Relaxed structures: Si0.84375Ge0.125Sn0.03125/Si0.75Ge0.25 on Si0.75Ge0.25(001)

Each layer is strained to the substrate's lattice, and an alloy is one quasirandom cell.

Bulk Si0.84375Ge0.125Sn0.03125, strained in its (001) plane (4 Ge, 27 Si and 1 Sn atoms), relaxed in r2SCAN+rVV10:
32
Lattice="7.7584 0 0 0 7.7584 0 0 0 10.9838" pbc="T T T"
Si 0.005 3.865 0.614
Si 3.875 3.882 0.64
Si 0.001 0.018 0.659
Si 3.879 7.754 0.686
Si 1.92 0.019 2.034
Ge 1.921 3.859 2.032
Ge 5.837 3.882 2.008
Si 5.838 7.755 2.01
Si 5.934 5.847 3.345
Si 1.826 5.843 3.353
Si 1.937 1.914 3.456
Ge 5.819 1.908 3.452
Si 0.02 1.93 4.831
Si 3.857 1.927 4.839
Sn 3.884 5.831 4.809
Si 7.756 5.83 4.803
Si 0.002 -0.001 6.192
Si 7.738 3.881 6.16
Si 3.875 0.11 6.297
Si 3.9 3.77 6.262
Si 1.919 0.015 7.587
Si 5.838 0.019 7.581
Ge 1.92 3.865 7.584
Si 5.839 3.859 7.577
Si 5.839 1.936 8.946
Si 1.94 5.846 8.94
Si 5.819 5.822 8.919
Si 1.921 1.913 8.967
Si 3.883 1.929 10.294
Si 7.756 1.931 10.292
Si 0 5.83 10.285
Si 3.879 5.829 10.287

A superlattice of the two layers (18 Ge, 76 Si and 2 Sn atoms), relaxed in r2SCAN:
96
Lattice="7.7584 0 0 0 7.7584 0 0 0 32.9045" pbc="T T T"
Si 0.012 3.871 0.612
Si 3.868 3.878 0.638
Si 0.021 0.011 0.662
Si 3.86 0 0.689
Ge 1.921 3.85 2.034
Ge 5.838 3.882 1.996
Si 5.84 7.755 1.989
Si 1.92 0.024 2.05
Si 5.935 5.849 3.33
Ge 5.821 1.906 3.438
Si 1.826 5.839 3.35
Si 1.936 1.916 3.466
Si 0.016 1.93 4.827
Si 3.862 1.927 4.833
Sn 3.887 5.831 4.798
Si 7.753 5.83 4.793
Si 7.735 3.882 6.15
Si 0.001 7.757 6.182
Si 3.877 0.109 6.286
Si 3.903 3.771 6.251
Si 1.92 0.015 7.574
Si 5.837 0.018 7.569
Ge 1.92 3.865 7.57
Si 5.838 3.86 7.565
Si 5.838 1.937 8.929
Si 1.94 5.847 8.926
Si 5.818 5.821 8.903
Si 1.922 1.912 8.952
Si 3.885 1.929 10.277
Si 7.754 1.931 10.272
Si 3.882 5.829 10.269
Si 7.756 5.83 10.266
Si 7.752 0.018 11.621
Si 0.004 3.865 11.576
Si 3.876 3.883 11.605
Si 3.885 7.754 11.649
Si 1.92 0.017 12.977
Ge 1.92 3.861 12.991
Ge 5.839 3.883 12.973
Si 5.839 7.755 12.985
Si 5.938 5.842 14.317
Si 1.825 5.852 14.302
Si 1.935 1.905 14.396
Ge 5.819 1.914 14.424
Si 0.036 1.926 15.784
Si 3.839 1.925 15.791
Si 0.009 5.835 15.764
Sn 3.875 5.833 15.764
Si 0.038 3.878 17.107
Si 0.009 0.004 17.156
Si 3.87 0.111 17.25
Si 3.839 3.77 17.209
Si 5.833 0.041 18.528
Ge 5.839 3.834 18.5
Si 1.917 3.865 18.543
Si 1.925 0.013 18.553
Si 1.934 1.939 19.902
Si 5.82 1.922 19.916
Si 1.942 5.818 19.888
Ge 5.813 5.835 19.901
Si 3.875 1.957 21.245
Ge 7.758 1.933 21.282
Si 0.027 5.825 21.257
Si 3.849 5.8 21.273
Ge 3.877 0.006 22.649
Si 3.855 3.872 22.622
Ge 0.023 3.91 22.665
Ge 0.001 7.727 22.694
Si 1.972 3.859 24.027
Ge 5.782 3.887 24.048
Si 1.949 0.02 24.05
Si 5.809 7.751 24.071
Si 1.945 1.941 25.394
Si 5.814 1.921 25.421
Ge 1.952 5.817 25.406
Si 5.808 5.838 25.435
Si 0.01 1.94 26.751
Si 3.87 1.934 26.76
Si 3.897 5.826 26.789
Si 7.742 5.82 26.78
Si 0.005 0.009 28.119
Si 3.875 0.002 28.12
Si 0.022 3.872 28.108
Si 3.858 3.879 28.098
Si 5.813 0.023 29.455
Si 1.948 3.884 29.472
Ge 5.811 3.857 29.47
Si 1.946 7.754 29.47
Si 1.977 1.936 30.801
Si 5.783 1.908 30.836
Si 1.942 5.824 30.833
Ge 5.819 5.854 30.871
Ge 0.01 1.928 32.15
Si 3.87 1.926 32.21
Si 0.04 5.832 32.223
Si 3.842 5.831 32.226
